Relaxed structures from a DFT study of interstitial C at the Si core of the basal 30° Shockley partial in SiC (P63mc)

They can include metastable forms and reference structures, such as a clean host or a free molecule. Learned potentials proposed many of the starting structures, and made any amorphous part.

The defect in the perfect supercell (C449Si448), relaxed in r2SCAN:
897
Lattice="18.6574 -20.1532 -1.5388 18.6574 20.1532 1.5388 0 0 12.3107" pbc="T T T"
C 18.783 -17.774 -0.78
Si 15.937 -15.062 0.029
Si 21.324 -15.123 -0.015
C 15.967 -13.193 0.014
C 21.323 -13.23 -0.002
Si 14.196 -12.577 0.009
Si 19.546 -12.598 0.007
Si 24.878 -12.597 -0.003
C 14.206 -10.689 0.006
C 19.544 -10.703 0.004
C 24.877 -10.702 -0.001
Si 10.657 -10.075 0.003
Si 15.988 -10.074 0.005
Si 21.323 -10.079 0.001
Si 26.653 -10.079 -0.001
C 10.66 -8.188 0.001
C 15.99 -8.187 0.003
C 21.322 -8.19 0.001
C 26.653 -8.19 0
Si 7.107 -7.558 -0.001
Si 12.437 -7.556 0.002
Si 17.768 -7.558 0.003
Si 23.099 -7.559 0.001
Si 28.429 -7.559 0
C 7.109 -5.665 -0.003
C 12.439 -5.662 0
C 17.769 -5.663 0.002
C 23.099 -5.664 0.001
C 28.429 -5.664 0
Si 5.333 -5.041 -0.005
Si 10.662 -5.039 -0.001
Si 15.992 -5.039 0.001
Si 21.322 -5.04 0.001
Si 26.652 -5.041 0.001
Si 31.982 -5.041 0
C 5.335 -3.154 -0.008
C 10.664 -3.151 -0.003
C 15.993 -3.151 0
C 21.322 -3.152 0.001
C 26.651 -3.152 0.002
C 31.982 -3.151 0.001
Si 3.559 -2.523 -0.012
Si 8.887 -2.52 -0.005
Si 14.216 -2.52 -0.001
Si 19.545 -2.52 0.001
Si 24.874 -2.521 0.002
Si 30.204 -2.52 0.003
C 3.563 -0.631 -0.017
C 8.89 -0.625 -0.007
C 14.217 -0.625 -0.003
C 19.545 -0.626 0
C 24.873 -0.626 0.002
C 30.203 -0.624 0.005
C 35.526 -0.628 0.006
Si 15.993 -0.002 -0.001
Si 21.321 -0.002 0.001
Si 26.648 -0.002 0.004
Si 31.979 0.001 0.007
C 17.7 -15.637 0.078
Si 17.546 -17.487 0.371
Si 20.416 -17.633 1.505
C 20.418 -15.737 1.525
C 13.314 -13.219 1.549
C 23.989 -13.229 1.536
Si 22.211 -12.599 1.537
C 11.544 -10.698 1.543
C 16.877 -10.693 1.547
C 22.211 -10.703 1.54
Si 13.321 -10.071 1.545
Si 18.657 -10.076 1.544
Si 23.988 -10.079 1.538
C 7.995 -8.189 1.538
C 13.324 -8.185 1.542
C 18.657 -8.188 1.542
C 23.987 -8.19 1.539
C 29.318 -8.189 1.538
Si 9.772 -7.557 1.54
Si 15.102 -7.556 1.542
Si 20.434 -7.558 1.54
Si 25.764 -7.559 1.539
C 9.774 -5.663 1.538
C 15.104 -5.662 1.54
C 20.434 -5.663 1.54
C 25.764 -5.664 1.54
C 31.094 -5.663 1.539
Si 7.997 -5.039 1.536
Si 13.327 -5.039 1.539
Si 18.657 -5.04 1.54
Si 23.987 -5.04 1.54
Si 29.317 -5.041 1.539
C 7.999 -3.152 1.533
C 13.328 -3.151 1.538
C 18.657 -3.151 1.54
C 23.986 -3.152 1.54
C 29.316 -3.152 1.541
Si 6.222 -2.52 1.531
Si 11.552 -2.52 1.536
Si 16.881 -2.52 1.539
Si 22.21 -2.521 1.54
Si 27.538 -2.521 1.541
Si 32.868 -2.52 1.541
C 0.879 -0.608 1.517
C 6.225 -0.626 1.529
C 11.554 -0.625 1.534
C 16.881 -0.625 1.538
C 22.209 -0.626 1.54
C 27.536 -0.626 1.542
C 32.866 -0.623 1.546
Si 2.679 -0.001 1.52
Si 8.002 -0.001 1.532
Si 13.33 -0.001 1.536
Si 18.657 -0.002 1.539
Si 23.984 -0.002 1.541
Si 29.311 -0.002 1.544
C 2.71 1.868 1.531
C 8.008 1.887 1.533
C 13.331 1.887 1.536
C 18.657 1.887 1.539
C 23.983 1.887 1.542
C 29.306 1.887 1.547
Si 4.469 2.508 1.529
Si 9.781 2.518 1.534
Si 15.106 2.518 1.537
Si 20.433 2.518 1.54
Si 25.759 2.518 1.543
C 4.448 4.407 1.532
C 9.778 4.413 1.535
C 15.106 4.413 1.537
C 20.433 4.413 1.54
C 25.76 4.413 1.544
Si 8.001 5.036 1.534
Si 13.329 5.037 1.536
Si 18.657 5.037 1.539
Si 23.984 5.037 1.542
Si 29.308 5.039 1.547
C 7.998 6.926 1.536
C 13.328 6.926 1.537
C 18.657 6.925 1.538
C 23.985 6.925 1.54
C 29.312 6.928 1.545
Si 11.551 7.557 1.536
Si 16.88 7.556 1.537
Si 22.209 7.556 1.539
Si 27.536 7.558 1.543
C 11.55 9.452 1.537
C 16.88 9.451 1.537
C 22.21 9.45 1.538
C 27.538 9.452 1.541
Si 13.326 10.075 1.537
Si 18.657 10.074 1.537
Si 23.986 10.074 1.539
C 13.326 11.964 1.538
C 18.657 11.963 1.536
C 23.988 11.962 1.538
Si 15.102 12.594 1.537
Si 20.434 12.593 1.536
C 15.102 14.489 1.537
C 20.435 14.487 1.533
Si 18.658 15.111 1.533
C 18.659 17.003 1.526
Si 16.873 17.623 1.539
C 15.073 -15.731 1.567
Si 18.653 -15.078 1.581
C 18.656 -13.202 1.56
Si 16.874 -12.582 1.552
Si 34.643 0.001 1.555
C 34.559 1.892 1.604
Si 31.079 2.521 1.552
C 31.085 4.416 1.552
C 18.631 -18.276 1.679
C 17.758 -15.734 3.109
Si 15.979 -15.108 3.101
Si 21.32 -15.121 3.069
C 15.986 -13.222 3.089
C 21.322 -13.229 3.077
Si 14.208 -12.591 3.087
Si 19.55 -12.584 3.092
Si 24.878 -12.598 3.074
C 14.212 -10.697 3.083
C 19.547 -10.694 3.086
C 24.877 -10.702 3.076
Si 10.657 -10.075 3.082
Si 15.989 -10.073 3.085
Si 21.325 -10.076 3.08
Si 26.654 -10.079 3.076
C 10.66 -8.188 3.079
C 15.991 -8.186 3.082
C 21.323 -8.188 3.079
C 26.653 -8.19 3.077
Si 7.107 -7.558 3.077
Si 12.437 -7.555 3.081
Si 17.768 -7.557 3.081
Si 23.1 -7.558 3.078
Si 28.429 -7.559 3.077
C 7.108 -5.664 3.074
C 12.439 -5.662 3.079
C 17.769 -5.663 3.079
C 23.099 -5.663 3.079
C 28.429 -5.664 3.078
Si 5.332 -5.04 3.073
Si 10.662 -5.039 3.077
Si 15.992 -5.039 3.079
Si 21.322 -5.04 3.079
Si 26.651 -5.041 3.079
Si 31.982 -5.04 3.078
C 5.333 -3.153 3.07
C 10.664 -3.151 3.075
C 15.993 -3.151 3.078
C 21.322 -3.151 3.079
C 26.651 -3.152 3.08
C 31.98 -3.151 3.08
Si 3.556 -2.521 3.07
Si 8.887 -2.52 3.072
Si 14.217 -2.52 3.076
Si 19.545 -2.52 3.079
Si 24.874 -2.521 3.079
Si 30.202 -2.522 3.081
C 3.555 -0.631 3.066
C 8.89 -0.626 3.07
C 14.218 -0.625 3.075
C 19.545 -0.626 3.078
C 24.872 -0.626 3.08
C 30.197 -0.627 3.084
C 35.527 -0.626 3.086
Si 5.335 -0.003 3.067
Si 10.666 -0.001 3.072
Si 15.994 -0.002 3.076
Si 21.321 -0.002 3.079
Si 26.647 -0.002 3.082
Si 31.97 -0.004 3.088
Si 37.299 -0.002 3.081
C 5.348 1.885 3.072
C 10.669 1.887 3.073
C 15.995 1.887 3.076
C 21.32 1.887 3.079
C 26.645 1.887 3.083
C 31.935 1.885 3.108
Si 7.119 2.517 3.072
Si 12.444 2.518 3.074
Si 17.77 2.518 3.077
Si 23.096 2.518 3.08
Si 28.419 2.519 3.087
Si 33.684 2.524 3.132
C 7.112 4.413 3.072
C 12.442 4.413 3.075
C 17.77 4.413 3.077
C 23.097 4.413 3.08
C 28.422 4.414 3.086
Si 5.333 5.034 3.07
Si 10.665 5.037 3.074
Si 15.993 5.037 3.076
Si 21.32 5.037 3.079
Si 26.646 5.038 3.083
Si 31.959 5.046 3.097
C 10.663 6.926 3.075
C 15.992 6.926 3.076
C 21.321 6.925 3.078
C 26.648 6.926 3.082
Si 8.886 7.556 3.075
Si 14.216 7.557 3.075
Si 19.544 7.556 3.077
Si 24.872 7.557 3.08
Si 30.197 7.562 3.086
C 8.885 9.451 3.076
C 14.215 9.452 3.076
C 19.545 9.451 3.076
C 24.874 9.451 3.078
Si 10.661 10.075 3.076
Si 15.992 10.075 3.076
Si 21.322 10.075 3.076
Si 26.651 10.076 3.079
C 15.991 11.964 3.076
C 21.322 11.963 3.075
Si 12.437 12.594 3.077
Si 17.768 12.594 3.075
Si 23.099 12.595 3.075
C 17.768 14.489 3.072
C 23.1 14.489 3.073
Si 15.99 15.11 3.076
Si 21.323 15.114 3.071
C 15.988 16.999 3.079
C 21.323 17.004 3.068
Si 19.547 17.636 3.071
Si 17.753 -17.631 3.167
C 18.662 -18.273 4.646
Si 20.442 -17.638 4.608
C 15.091 -15.737 4.637
C 20.433 -15.741 4.612
Si 18.658 -15.109 4.636
C 13.321 -13.225 4.626
C 18.657 -13.222 4.628
C 23.99 -13.228 4.613
Si 16.879 -12.593 4.628
Si 22.213 -12.598 4.615
C 11.547 -10.7 4.62
C 16.879 -10.699 4.623
C 22.212 -10.702 4.617
Si 13.324 -10.076 4.622
Si 18.657 -10.075 4.624
Si 23.989 -10.079 4.616
C 7.995 -8.189 4.616
C 13.325 -8.188 4.62
C 18.657 -8.188 4.621
C 23.988 -8.19 4.617
C 29.318 -8.189 4.616
Si 9.772 -7.557 4.617
Si 15.103 -7.557 4.62
Si 20.434 -7.558 4.618
Si 25.764 -7.559 4.617
C 9.774 -5.663 4.615
C 15.104 -5.663 4.618
C 20.434 -5.663 4.618
C 25.764 -5.664 4.617
C 31.094 -5.664 4.616
Si 7.997 -5.04 4.613
Si 13.327 -5.039 4.617
Si 18.657 -5.04 4.618
Si 23.987 -5.04 4.618
Si 29.316 -5.041 4.618
C 7.999 -3.152 4.611
C 13.329 -3.151 4.615
C 18.657 -3.151 4.617
C 23.986 -3.152 4.618
C 29.315 -3.152 4.619
Si 6.223 -2.521 4.608
Si 11.553 -2.52 4.613
Si 16.881 -2.52 4.617
Si 22.209 -2.521 4.618
Si 27.537 -2.521 4.619
Si 32.869 -2.52 4.619
C 0.89 -0.63 4.606
C 6.226 -0.628 4.605
C 11.555 -0.626 4.611
C 16.881 -0.625 4.616
C 22.208 -0.626 4.618
C 27.534 -0.627 4.621
C 32.864 -0.624 4.624
Si 2.668 0.002 4.601
Si 8.002 -0.002 4.608
Si 13.33 -0.001 4.613
Si 18.657 -0.002 4.617
Si 23.984 -0.002 4.619
Si 29.308 -0.002 4.624
Si 34.639 0.001 4.628
C 2.663 1.891 4.597
C 8.008 1.886 4.609
C 13.333 1.887 4.613
C 18.657 1.887 4.616
C 23.983 1.887 4.62
C 29.297 1.887 4.631
C 34.625 1.894 4.648
Si 4.444 2.515 4.603
Si 9.781 2.518 4.611
Si 15.107 2.518 4.614
Si 20.433 2.518 4.618
Si 25.758 2.518 4.622
Si 31.064 2.521 4.641
C 4.441 4.412 4.608
C 9.778 4.413 4.612
C 15.106 4.413 4.615
C 20.433 4.413 4.617
C 25.759 4.413 4.622
C 31.078 4.416 4.634
Si 8 5.037 4.611
Si 13.33 5.037 4.614
Si 18.657 5.037 4.616
Si 23.983 5.037 4.62
Si 29.305 5.04 4.628
C 7.998 6.926 4.613
C 13.328 6.926 4.614
C 18.657 6.925 4.615
C 23.985 6.925 4.618
C 29.31 6.928 4.624
Si 11.551 7.557 4.614
Si 16.88 7.556 4.615
Si 22.208 7.556 4.617
Si 27.535 7.559 4.621
C 11.55 9.452 4.615
C 16.88 9.451 4.615
C 22.21 9.451 4.615
C 27.538 9.453 4.619
Si 13.326 10.075 4.615
Si 18.657 10.074 4.614
Si 23.986 10.075 4.616
C 13.326 11.964 4.615
C 18.657 11.963 4.613
C 23.987 11.964 4.614
Si 15.102 12.594 4.615
Si 20.434 12.594 4.613
C 15.101 14.489 4.615
C 20.434 14.489 4.611
Si 18.657 15.113 4.611
C 18.656 17.004 4.609
Si 16.877 17.631 4.616
Si 17.77 -17.637 6.148
Si 21.328 -15.119 6.15
C 5.334 -3.153 6.147
Si 3.558 -2.522 6.145
Si 8.889 -2.521 6.149
C 3.56 -0.627 6.139
C 8.892 -0.627 6.146
Si 0.004 -0.008 6.15
Si 5.338 -0.002 6.142
Si 10.668 -0.002 6.149
C 5.341 1.886 6.139
C 10.673 1.887 6.148
Si 7.117 2.517 6.144
C 7.112 4.413 6.148
Si 5.333 5.035 6.147
C 17.767 14.489 6.149
Si 21.323 15.111 6.15
C 21.324 16.998 6.147
Si 19.549 17.63 6.148
C 17.766 -15.741 6.17
Si 15.988 -15.115 6.171
C 15.989 -13.227 6.166
C 21.325 -13.228 6.154
Si 14.212 -12.595 6.164
Si 19.548 -12.598 6.166
Si 24.88 -12.596 6.151
C 14.213 -10.701 6.161
C 19.546 -10.702 6.163
C 24.878 -10.701 6.153
Si 10.659 -10.077 6.159
Si 15.991 -10.077 6.162
Si 21.324 -10.078 6.157
Si 26.654 -10.078 6.154
C 10.66 -8.189 6.157
C 15.991 -8.189 6.159
C 21.322 -8.189 6.156
C 26.653 -8.189 6.155
Si 7.107 -7.558 6.154
Si 12.437 -7.557 6.158
Si 17.768 -7.558 6.159
Si 23.099 -7.559 6.156
Si 28.429 -7.559 6.155
C 7.109 -5.664 6.152
C 12.439 -5.663 6.156
C 17.769 -5.663 6.157
C 23.099 -5.664 6.156
C 28.429 -5.664 6.156
Si 5.332 -5.041 6.15
Si 10.663 -5.039 6.154
Si 15.992 -5.039 6.157
Si 21.322 -5.04 6.157
Si 26.651 -5.041 6.157
Si 31.982 -5.04 6.155
C 10.665 -3.152 6.152
C 15.993 -3.151 6.155
C 21.322 -3.152 6.157
C 26.65 -3.152 6.158
C 31.981 -3.151 6.157
Si 14.217 -2.52 6.154
Si 19.545 -2.52 6.156
Si 24.873 -2.521 6.158
Si 30.203 -2.521 6.158
C 14.218 -0.625 6.153
C 19.545 -0.626 6.156
C 24.872 -0.626 6.158
C 30.2 -0.626 6.161
C 35.537 -0.625 6.159
Si 15.993 -0.001 6.154
Si 21.321 -0.002 6.157
Si 26.646 -0.002 6.16
Si 31.975 -0.001 6.164
C 15.995 1.887 6.154
C 21.32 1.887 6.157
C 26.642 1.887 6.163
C 31.966 1.889 6.172
Si 12.446 2.519 6.151
Si 17.77 2.518 6.155
Si 23.096 2.518 6.158
Si 28.414 2.519 6.167
Si 33.739 2.521 6.182
C 12.443 4.413 6.152
C 17.77 4.413 6.155
C 23.096 4.413 6.158
C 28.42 4.414 6.166
Si 10.666 5.037 6.15
Si 15.993 5.037 6.154
Si 21.32 5.037 6.157
Si 26.645 5.038 6.162
Si 31.973 5.04 6.17
C 10.664 6.926 6.152
C 15.992 6.926 6.154
C 21.321 6.925 6.155
C 26.648 6.926 6.16
Si 8.887 7.557 6.151
Si 14.216 7.557 6.153
Si 19.544 7.556 6.154
Si 24.872 7.557 6.157
Si 30.201 7.559 6.162
C 8.885 9.452 6.153
C 14.215 9.451 6.154
C 19.545 9.45 6.153
C 24.874 9.451 6.155
Si 10.662 10.075 6.154
Si 15.991 10.074 6.154
Si 21.321 10.074 6.154
Si 26.65 10.076 6.157
C 15.991 11.963 6.153
C 21.322 11.963 6.152
Si 12.437 12.595 6.154
Si 17.768 12.594 6.152
Si 23.099 12.594 6.153
C 23.1 14.488 6.151
Si 15.99 15.112 6.153
C 15.989 17.002 6.155
C 18.678 -18.283 7.632
Si 20.469 -17.641 7.688
C 15.097 -15.74 7.71
C 20.442 -15.743 7.688
Si 18.665 -15.125 7.708
C 13.323 -13.227 7.703
C 18.657 -13.235 7.705
C 23.993 -13.225 7.688
Si 16.881 -12.599 7.704
Si 22.216 -12.593 7.69
C 11.548 -10.701 7.698
C 16.88 -10.704 7.701
C 22.213 -10.699 7.694
Si 13.325 -10.077 7.699
Si 18.657 -10.08 7.701
Si 23.989 -10.078 7.693
C 7.995 -8.19 7.693
C 13.326 -8.189 7.697
C 18.657 -8.19 7.698
C 23.988 -8.189 7.694
C 29.318 -8.189 7.694
Si 9.772 -7.558 7.694
Si 15.103 -7.558 7.697
Si 20.434 -7.559 7.696
Si 25.764 -7.559 7.694
C 9.774 -5.664 7.693
C 15.104 -5.663 7.696
C 20.434 -5.664 7.696
C 25.764 -5.664 7.695
C 31.094 -5.664 7.694
Si 7.998 -5.04 7.691
Si 13.327 -5.039 7.694
Si 18.657 -5.04 7.696
Si 23.987 -5.041 7.695
Si 29.317 -5.04 7.695
C 8.001 -3.153 7.688
C 13.329 -3.151 7.693
C 18.657 -3.152 7.695
C 23.986 -3.152 7.696
C 29.316 -3.151 7.697
Si 6.225 -2.521 7.685
Si 11.552 -2.52 7.691
Si 16.881 -2.52 7.694
Si 22.209 -2.521 7.696
Si 27.538 -2.521 7.697
Si 32.87 -2.521 7.696
C 0.9 -0.639 7.674
C 6.231 -0.628 7.679
C 11.554 -0.625 7.689
C 16.881 -0.625 7.693
C 22.208 -0.626 7.696
C 27.536 -0.626 7.698
C 32.869 -0.625 7.7
Si 2.679 -0.005 7.679
Si 8.006 -0.002 7.683
Si 13.33 -0.001 7.691
Si 18.657 -0.002 7.694
Si 23.984 -0.002 7.697
Si 29.311 -0.002 7.7
Si 34.648 -0.002 7.7
C 2.683 1.883 7.677
C 8.016 1.887 7.678
C 13.332 1.887 7.691
C 18.657 1.887 7.694
C 23.982 1.887 7.698
C 29.307 1.888 7.704
C 34.643 1.888 7.71
Si 4.46 2.515 7.681
Si 9.786 2.518 7.684
Si 15.107 2.518 7.692
Si 20.433 2.518 7.695
Si 25.757 2.518 7.701
Si 31.081 2.52 7.708
C 4.449 4.412 7.687
C 9.78 4.414 7.688
C 15.106 4.413 7.692
C 20.433 4.413 7.695
C 25.759 4.413 7.7
C 31.086 4.414 7.708
Si 8.003 5.037 7.686
Si 13.329 5.037 7.691
Si 18.657 5.037 7.694
Si 23.983 5.037 7.698
Si 29.31 5.038 7.704
C 8 6.926 7.689
C 13.328 6.926 7.692
C 18.656 6.925 7.693
C 23.984 6.925 7.696
C 29.314 6.927 7.701
Si 11.551 7.557 7.691
Si 16.88 7.556 7.693
Si 22.208 7.556 7.694
Si 27.537 7.558 7.698
C 11.55 9.452 7.692
C 16.88 9.451 7.692
C 22.21 9.45 7.693
C 27.539 9.452 7.696
Si 13.326 10.075 7.692
Si 18.656 10.073 7.692
Si 23.986 10.075 7.694
C 13.326 11.964 7.693
C 18.657 11.962 7.69
C 23.988 11.963 7.692
Si 15.102 12.594 7.692
Si 20.434 12.593 7.691
C 15.102 14.489 7.692
C 20.434 14.486 7.688
Si 18.657 15.109 7.688
C 18.657 16.997 7.685
Si 16.88 17.631 7.693
Si 17.749 -17.67 9.114
C 17.769 -15.777 9.249
Si 15.991 -15.123 9.249
Si 21.342 -15.108 9.216
C 15.992 -13.233 9.244
C 21.329 -13.22 9.226
Si 14.213 -12.597 9.242
Si 19.547 -12.603 9.242
Si 24.879 -12.597 9.23
C 14.214 -10.702 9.239
C 19.545 -10.706 9.24
C 24.877 -10.702 9.232
Si 10.658 -10.076 9.235
Si 15.991 -10.078 9.239
Si 21.323 -10.08 9.235
Si 26.654 -10.079 9.232
C 10.66 -8.188 9.234
C 15.991 -8.189 9.236
C 21.322 -8.191 9.235
C 26.653 -8.189 9.233
Si 7.108 -7.559 9.232
Si 12.437 -7.556 9.234
Si 17.768 -7.558 9.236
Si 23.099 -7.56 9.234
Si 28.429 -7.559 9.233
C 7.11 -5.665 9.229
C 12.439 -5.662 9.233
C 17.769 -5.664 9.235
C 23.098 -5.665 9.234
C 28.429 -5.664 9.234
Si 5.334 -5.043 9.228
Si 10.662 -5.039 9.232
Si 15.992 -5.039 9.234
Si 21.322 -5.041 9.234
Si 26.652 -5.041 9.234
Si 31.982 -5.041 9.233
C 5.339 -3.155 9.224
C 10.664 -3.151 9.23
C 15.993 -3.151 9.233
C 21.322 -3.152 9.234
C 26.651 -3.152 9.235
C 31.981 -3.151 9.234
Si 3.564 -2.525 9.22
Si 8.888 -2.52 9.227
Si 14.216 -2.52 9.232
Si 19.545 -2.52 9.234
Si 24.874 -2.521 9.235
Si 30.204 -2.521 9.235
C 3.574 -0.632 9.212
C 8.891 -0.626 9.224
C 14.217 -0.625 9.23
C 19.545 -0.626 9.233
C 24.873 -0.626 9.236
C 30.202 -0.625 9.238
C 35.542 -0.628 9.235
Si 5.348 -0.001 9.216
Si 10.667 -0.001 9.227
Si 15.993 -0.001 9.232
Si 21.32 -0.002 9.234
Si 26.648 -0.002 9.237
Si 31.978 -0.002 9.239
C 5.375 1.887 9.203
C 10.67 1.888 9.226
C 15.994 1.887 9.232
C 21.32 1.887 9.235
C 26.646 1.887 9.239
C 31.972 1.887 9.244
Si 7.134 2.518 9.215
Si 12.444 2.519 9.229
Si 17.769 2.518 9.233
Si 23.095 2.518 9.236
Si 28.421 2.519 9.242
Si 33.745 2.519 9.245
C 7.121 4.414 9.223
C 12.443 4.413 9.23
C 17.769 4.413 9.233
C 23.096 4.413 9.236
C 28.423 4.414 9.242
Si 5.343 5.038 9.223
Si 10.666 5.037 9.228
Si 15.993 5.037 9.232
Si 21.32 5.037 9.234
Si 26.647 5.037 9.239
Si 31.977 5.039 9.245
C 10.664 6.926 9.23
C 15.992 6.925 9.231
C 21.32 6.925 9.233
C 26.649 6.926 9.237
Si 8.886 7.557 9.229
Si 14.215 7.556 9.231
Si 19.544 7.556 9.232
Si 24.873 7.557 9.235
Si 30.203 7.558 9.239
C 8.885 9.452 9.231
C 14.214 9.451 9.231
C 19.545 9.45 9.231
C 24.874 9.451 9.233
Si 10.661 10.075 9.231
Si 15.991 10.074 9.231
Si 21.322 10.073 9.231
Si 26.651 10.075 9.234
C 15.99 11.962 9.231
C 21.323 11.961 9.229
Si 12.437 12.594 9.232
Si 17.767 12.59 9.228
Si 23.1 12.593 9.23
C 17.766 14.483 9.225
C 23.102 14.486 9.228
Si 15.991 15.111 9.23
Si 21.325 15.109 9.226
C 15.991 17.001 9.231
C 21.328 16.995 9.223
Si 19.552 17.623 9.22
C 18.867 -18.466 10.351
Si 20.504 -17.629 10.747
C 20.457 -15.727 10.74
C 0.927 -0.686 10.711
Si 2.696 0.006 10.748
C 2.765 1.892 10.727
Si 4.498 2.518 10.739
Si 18.671 20.134 10.745
C 15.094 -15.728 10.792
Si 18.659 -15.14 10.796
C 13.319 -13.223 10.781
C 18.651 -13.241 10.783
C 23.991 -13.228 10.769
Si 16.877 -12.595 10.782
Si 22.213 -12.598 10.77
C 11.546 -10.699 10.775
C 16.879 -10.701 10.778
C 22.212 -10.702 10.773
Si 13.322 -10.073 10.775
Si 18.657 -10.078 10.777
Si 23.988 -10.079 10.772
C 7.995 -8.19 10.771
C 13.325 -8.186 10.773
C 18.657 -8.19 10.775
C 23.988 -8.19 10.772
C 29.318 -8.189 10.771
Si 9.772 -7.557 10.772
Si 15.102 -7.557 10.774
Si 20.434 -7.559 10.774
Si 25.764 -7.559 10.772
C 9.774 -5.663 10.77
C 15.104 -5.663 10.773
C 20.434 -5.664 10.773
C 25.764 -5.664 10.773
C 31.094 -5.664 10.772
Si 7.998 -5.04 10.769
Si 13.327 -5.039 10.772
Si 18.657 -5.04 10.773
Si 23.987 -5.041 10.773
Si 29.317 -5.04 10.773
C 8 -3.152 10.766
C 13.328 -3.151 10.77
C 18.657 -3.151 10.773
C 23.986 -3.152 10.774
C 29.316 -3.151 10.774
Si 6.224 -2.52 10.763
Si 11.552 -2.519 10.769
Si 16.881 -2.52 10.772
Si 22.209 -2.521 10.773
Si 27.539 -2.52 10.774
Si 32.869 -2.521 10.773
C 6.228 -0.627 10.76
C 11.554 -0.625 10.767
C 16.881 -0.625 10.771
C 22.209 -0.626 10.773
C 27.538 -0.626 10.776
C 32.868 -0.626 10.776
Si 8.004 -0.001 10.763
Si 13.329 -0.001 10.769
Si 18.657 -0.002 10.772
Si 23.984 -0.002 10.774
Si 29.313 -0.001 10.777
Si 34.645 -0.006 10.774
C 8.012 1.888 10.762
C 13.331 1.887 10.769
C 18.657 1.887 10.772
C 23.983 1.887 10.775
C 29.311 1.888 10.78
C 34.636 1.885 10.789
Si 9.784 2.518 10.765
Si 15.106 2.518 10.77
Si 20.432 2.518 10.773
Si 25.758 2.518 10.777
Si 31.087 2.52 10.784
C 4.464 4.416 10.759
C 9.78 4.413 10.767
C 15.106 4.413 10.77
C 20.433 4.413 10.773
C 25.76 4.413 10.777
C 31.088 4.415 10.783
Si 8.003 5.037 10.766
Si 13.329 5.037 10.769
Si 18.657 5.037 10.772
Si 23.984 5.037 10.775
Si 29.311 5.038 10.78
C 7.999 6.926 10.768
C 13.328 6.926 10.77
C 18.656 6.925 10.771
C 23.985 6.925 10.774
C 29.313 6.926 10.777
Si 11.551 7.557 10.769
Si 16.88 7.556 10.77
Si 22.209 7.556 10.772
Si 27.537 7.557 10.775
C 11.55 9.451 10.77
C 16.88 9.45 10.77
C 22.21 9.45 10.771
C 27.539 9.452 10.773
Si 13.326 10.075 10.77
Si 18.656 10.073 10.77
Si 23.987 10.074 10.771
C 13.326 11.964 10.771
C 18.657 11.961 10.768
C 23.988 11.961 10.769
Si 15.102 12.593 10.77
Si 20.434 12.59 10.768
C 15.102 14.488 10.769
C 20.435 14.483 10.765
Si 18.656 15.101 10.762
C 18.656 16.984 10.755
Si 16.883 17.627 10.769
Si 5.34 0 12.298
Si 10.666 -0.001 12.306
C 5.358 1.888 12.296
C 10.669 1.887 12.306
C 15.994 1.887 12.309
C 21.32 1.887 12.312
C 26.646 1.887 12.316
C 31.977 1.891 12.324
Si 7.125 2.518 12.302
Si 12.443 2.518 12.308
Si 17.769 2.518 12.31
Si 23.096 2.518 12.313
Si 28.421 2.519 12.318
Si 33.751 2.533 12.335
C 7.117 4.413 12.305
C 12.442 4.413 12.308
C 17.769 4.413 12.31
C 23.096 4.413 12.313
C 28.424 4.414 12.318
Si 5.338 5.035 12.304
Si 10.665 5.037 12.307
Si 15.993 5.037 12.309
Si 21.32 5.037 12.312
Si 26.647 5.037 12.316
Si 31.971 5.042 12.322
C 10.663 6.926 12.308
C 15.992 6.925 12.309
C 21.321 6.925 12.311
C 26.649 6.926 12.314
Si 8.886 7.556 12.308
Si 14.215 7.556 12.309
Si 19.544 7.556 12.31
Si 24.873 7.557 12.312
Si 30.2 7.56 12.316
C 8.885 9.451 12.309
C 14.215 9.451 12.309
C 19.545 9.45 12.309
C 24.874 9.451 12.311
Si 10.661 10.075 12.309
Si 15.991 10.074 12.309
Si 21.322 10.074 12.309
Si 26.651 10.076 12.312
C 15.991 11.963 12.309
C 21.323 11.962 12.308
Si 12.437 12.594 12.31
Si 17.768 12.592 12.308
Si 23.102 12.591 12.308
C 17.768 14.487 12.305
C 23.105 14.483 12.305
Si 15.991 15.11 12.308
Si 21.33 15.102 12.303
C 15.99 17 12.308
C 21.337 16.983 12.298
Si 19.564 17.596 12.28
Si 18.67 20.03 13.763
